Relaxed structures: Au3TaSe4

One point defect at a time was put into Au3TaSe4: Ta vacancy; Au vacancy; Se-on-Au antisite. The perfect cell has 32 atoms. Its lattice was held, and the atoms relaxed.

A neutral Ta vacancy in Au3TaSe4 (P-43m), 32-atom cell, relaxed in r2SCAN (VASP):
{"group": "I-43m", "cell": {"a": 12.158}, "sites": [["Au", "12d", 0, 0.25, 0.5], ["Au", "12e", 0, 0, 0.1838], ["Se", "8c", 0.142, 0.142, 0.142], ["Se", "24g", 0.1125, 0.1125, 0.6244], ["Ta", "6b", 0, 0, 0.5]]}

A neutral Ta vacancy in Au3TaSe4 (P-43m), 32-atom cell, relaxed in PBEsol (VASP):
{"group": "I-43m", "cell": {"a": 12.022}, "sites": [["Au", "12d", 0, 0.25, 0.5], ["Au", "12e", 0, 0, 0.1862], ["Se", "8c", 0.1429, 0.1429, 0.1429], ["Se", "24g", 0.1129, 0.1129, 0.6273], ["Ta", "6b", 0, 0, 0.5]]}

A neutral Au vacancy in Au3TaSe4 (P-43m), 32-atom cell, relaxed in r2SCAN (VASP):
{"group": "I-42m", "cell": {"a": 12.158, "c": 12.158}, "sites": [["Au", "2a", 0, 0, 0], ["Au", "4c", 0, 0.5, 0], ["Au", "16j", 0.008, 0.2469, 0.7439], ["Se", "8i", 0.1098, 0.1098, 0.6209], ["Se", "8i", 0.1186, 0.1186, 0.1329], ["Se", "16j", 0.1177, 0.381, 0.3674], ["Ta", "4d", 0, 0.5, 0.25], ["Ta", "4e", 0, 0, 0.2505]]}

A neutral Au vacancy in Au3TaSe4 (P-43m), 32-atom cell, relaxed in PBEsol (VASP):
{"group": "I-42m", "cell": {"a": 12.022, "c": 12.022}, "sites": [["Au", "2a", 0, 0, 0], ["Au", "4c", 0, 0.5, 0], ["Au", "16j", 0.006, 0.247, 0.7441], ["Se", "8i", 0.1105, 0.1105, 0.6198], ["Se", "8i", 0.1201, 0.1201, 0.1312], ["Se", "16j", 0.1194, 0.3801, 0.3687], ["Ta", "4d", 0, 0.5, 0.25], ["Ta", "4e", 0, 0, 0.2498]]}

A neutral Se-on-Au antisite in Au3TaSe4 (P-43m), 32-atom cell, spin-polarized, relaxed in r2SCAN (VASP):
{"group": "I-42m", "cell": {"a": 12.158, "c": 12.158}, "sites": [["Au", "2a", 0, 0, 0], ["Au", "4c", 0, 0.5, 0], ["Au", "16j", 0.0003, 0.2513, 0.7442], ["Se", "2b", 0, 0, 0.5], ["Se", "8i", 0.1144, 0.1144, 0.1408], ["Se", "8i", 0.1357, 0.1357, 0.638], ["Se", "16j", 0.1173, 0.3805, 0.8692], ["Ta", "4d", 0, 0.5, 0.25], ["Ta", "4e", 0, 0, 0.2694]]}

A neutral Se-on-Au antisite in Au3TaSe4 (P-43m), 32-atom cell, spin-polarized, relaxed in PBEsol (VASP):
{"group": "I-42m", "cell": {"a": 12.022, "c": 12.022}, "sites": [["Au", "2a", 0, 0, 0], ["Au", "4c", 0, 0.5, 0], ["Au", "16j", 0.0003, 0.251, 0.7452], ["Se", "2b", 0, 0, 0.5], ["Se", "8i", 0.1161, 0.1161, 0.1382], ["Se", "8i", 0.1363, 0.1363, 0.6364], ["Se", "16j", 0.1189, 0.3792, 0.8704], ["Ta", "4d", 0, 0.5, 0.25], ["Ta", "4e", 0, 0, 0.2684]]}
